Relaxed point defects in AgCuHgGeTe4 (I-4)

Each is one defect in a periodic cell, named by the atoms that it adds and removes. Nearby atoms may have rearranged, and its site needn't be the most stable one. Unless it was free, the lattice is the bulk crystal's, which may come from another functional.

One interstitial As atom (Ag6AsCu6Ge6Hg6Te24, charge -3), relaxed in r2SCAN:
49
Lattice="-9.488 3.1627 -6.0769 -3.1627 9.488 6.0769 3.1627 9.488 -6.0769" pbc="T T T"
Hg -6.217 9.484 -9.198
Hg -6.205 15.343 -8.872
Te -7.872 7.734 -7.661
Te -4.621 11.298 -7.65
Te -8.024 13.789 -7.41
Cu -6.353 6.339 -6.145
Ag -9.396 9.467 -6.118
Ag -3.004 9.634 -6.106
Cu -6.187 12.603 -6.105
Te -1.662 14.06 -6.029
Ag -3.307 16.314 -5.509
Te -7.794 4.695 -4.816
Te -4.92 8.02 -4.822
Te 1.44 7.823 -4.709
Te -7.666 11.081 -4.686
Te -7.689 17.346 -4.743
Te -4.967 14.311 -4.617
Te -1.196 11.012 -4.542
Ge -6.314 3.192 -3.317
Hg -3.456 6.218 -3.167
Ge -6.333 9.437 -3.131
Hg -9.604 12.538 -3.076
Ge -0.081 9.191 -3.015
Hg -3.117 12.664 -3.033
Ge -6.396 15.817 -3.032
As -4.204 3.882 -2.308
Te -11.156 10.708 -1.612
Te -4.746 10.874 -1.565
Te -1.483 14.452 -1.612
Te -7.775 7.961 -1.495
Te -7.965 14.368 -1.491
Te -4.758 17.252 -1.51
Te -1.479 1.821 -1.409
Te -1.743 7.849 -1.407
Cu -9.509 9.352 -0.263
Cu -3.109 15.822 -0.192
Cu -3.176 9.517 -0.08
Ag -6.269 12.656 -0.087
Ag 0.025 12.694 -0.146
Cu -2.691 3.124 0.383
Te -8.25 11.093 1.112
Te -1.697 11.093 1.321
Te -4.472 14.22 1.29
Te -1.146 4.564 1.702
Te -4.629 8.389 1.687
Ge -3.138 6.219 2.526
Ge -3.14 12.639 2.911
Hg -6.538 9.906 2.97
Ag -3.149 9.345 5.889

One interstitial As atom (Ag6AsCu6Ge6Hg6Te24, charge -1), relaxed in r2SCAN:
49
Lattice="-9.488 3.1627 -6.0769 -3.1627 9.488 6.0769 3.1627 9.488 -6.0769" pbc="T T T"
Hg -6.754 9.702 -9.01
Hg -6.479 15.706 -9.008
Te -4.778 11.216 -7.637
Te -8.025 7.723 -7.429
Te -7.987 13.857 -7.437
Ag -3.12 9.558 -6.171
Cu -6.332 6.372 -6.079
Ag -9.448 9.665 -5.982
Cu -6.043 12.685 -5.958
Cu -6.437 18.897 -5.975
Ag -9.317 15.786 -5.932
As -6.068 15.065 -5.252
Te -3.861 13.745 -4.88
Te 1.291 8.028 -4.788
Te -4.966 8.048 -4.704
Te -7.733 4.799 -4.621
Te -7.564 11.11 -4.595
Te -1.453 11.132 -4.636
Te -8.049 17.689 -4.414
Hg -3.124 6.462 -3.314
Ge -6.338 3.167 -3.101
Ge -0.064 9.53 -3.148
Hg -9.399 12.639 -3.084
Ge -6.549 16.029 -3.055
Hg -3.197 18.997 -3.046
Ge -6.567 9.257 -2.887
Hg -3.192 12.528 -2.469
Te -4.457 4.455 -1.747
Te -1.506 1.704 -1.46
Te -1.569 8.074 -1.533
Te -10.984 10.834 -1.475
Te -4.765 17.198 -1.471
Te -7.909 14.447 -1.421
Te -4.892 10.716 -1.305
Te -1.412 14.387 -1.316
Te -8.117 7.576 -0.898
Ag -5.698 6.345 -0.287
Cu -3.154 15.782 -0.1
Cu -3.089 3.109 -0.011
Cu -3.082 9.474 -0.027
Ag -12.509 12.622 -0.03
Ag -6.374 12.645 0.005
Te -4.504 14.168 1.345
Te -1.695 4.755 1.415
Te -8.14 11.058 1.387
Te -1.72 11.078 1.435
Te -4.442 7.934 1.505
Ge -3.115 6.271 3.034
Ge -3.148 12.638 3.013

One interstitial As atom (Ag6AsCu6Ge6Hg6Te24, charge +1), relaxed in r2SCAN:
49
Lattice="-9.488 3.1627 -6.0769 -3.1627 9.488 6.0769 3.1627 9.488 -6.0769" pbc="T T T"
Hg -5.769 9.908 -9.309
Hg -6.372 15.841 -9.024
Te -8.1 7.722 -7.738
Te -4.574 11.451 -7.459
Te -8.036 14.165 -7.382
Cu -6.433 6.412 -6.241
Ag -3.081 9.478 -6.095
Cu -6.382 12.726 -6.098
Cu -0.063 12.675 -6.056
Ag -9.399 3.167 -6.027
Ag -3.178 15.818 -6.028
Ag -9.565 15.918 -5.713
Te -4.983 7.965 -4.777
Te 1.07 8.29 -4.796
Te -7.73 11.031 -4.723
Te -7.349 17.175 -4.732
Te -7.727 4.823 -4.65
Te -1.478 11.134 -4.575
Te -4.861 14.165 -4.607
Ge -6.229 3.304 -3.079
Hg -3.264 6.446 -3.089
Ge -6.337 9.479 -3.107
Hg -9.489 12.584 -3.101
Hg -3.261 12.562 -2.992
Ge -6.226 15.668 -2.984
Ge -0.134 9.612 -2.921
Hg -3.286 18.849 -2.92
Te -7.845 8.092 -1.456
Te -7.99 14.408 -1.49
Te -4.725 4.648 -1.413
Te -1.646 8.086 -1.414
Te -11.077 10.884 -1.404
Te -4.862 10.857 -1.401
Te -1.518 14.394 -1.444
Te -1.7 1.645 -1.322
Te -4.727 17.013 -1.288
Cu -9.413 9.541 -0.073
Ag -6.475 12.63 -0.068
Ag -0.03 6.3 -0.028
Cu -3.296 9.44 -0.022
Cu -3.078 15.633 0.287
Te -1.777 4.755 1.432
Te -4.613 7.883 1.506
Te -1.917 10.99 1.47
Te -8.095 11.056 1.502
Te -4.759 14.112 1.492
As -1.25 14.778 1.783
Ge -3.143 6.339 3.042
Ge -3.42 12.475 3.075

One interstitial As atom (Ag6AsCu6Ge6Hg6Te24, atomic moments summing to 0.6 μB), loosely relaxed in r2SCAN:
49
Lattice="-9.488 3.1627 -6.0769 -3.1627 9.488 6.0769 3.1627 9.488 -6.0769" pbc="T T T"
Hg -6.593 9.627 -9.066
Hg -6.365 15.802 -9.08
Te -4.804 11.237 -7.575
Te -7.995 7.715 -7.47
Te -7.886 14.026 -7.421
Cu -6.402 6.323 -6.067
Ag -3.18 9.528 -6.122
Cu -6.376 18.957 -6.088
Ag -9.46 22.089 -6.074
Ag -9.448 9.587 -6.002
Cu -6.14 12.788 -5.951
Ag -9.402 15.782 -5.881
As -5.829 15.156 -5.24
Te -3.87 13.541 -4.885
Te -4.964 7.948 -4.688
Te 1.295 7.952 -4.726
Te -7.764 4.72 -4.631
Te -1.38 11.028 -4.638
Te -7.643 11.147 -4.609
Te -7.912 17.625 -4.514
Hg -3.065 6.397 -3.201
Ge -6.34 3.159 -3.061
Ge 0.031 9.507 -3.062
Ge 0.001 15.746 -3.06
Ge -6.545 15.914 -3.059
Ge -6.317 9.495 -3.049
Hg -9.496 12.653 -2.982
Hg -3.213 18.944 -3.008
Hg -2.908 12.373 -2.496
Te -4.568 4.537 -1.65
Te -1.541 8.085 -1.481
Te -11.089 10.845 -1.463
Te -4.835 17.178 -1.462
Te -1.56 1.706 -1.448
Te -7.882 8.094 -1.433
Te -7.934 14.419 -1.38
Te -4.821 10.794 -1.266
Te -1.449 14.417 -1.288
Ag -6.082 6.367 -0.263
Cu -3.215 15.804 -0.093
Cu -3.143 3.129 -0.034
Cu -3.129 9.396 0.025
Ag -6.391 12.644 0.076
Te -1.746 4.745 1.397
Te -8.145 11.047 1.433
Te -4.506 14.157 1.366
Te -4.561 7.852 1.476
Te -1.768 11.039 1.453
Ge -3.171 12.616 3.035
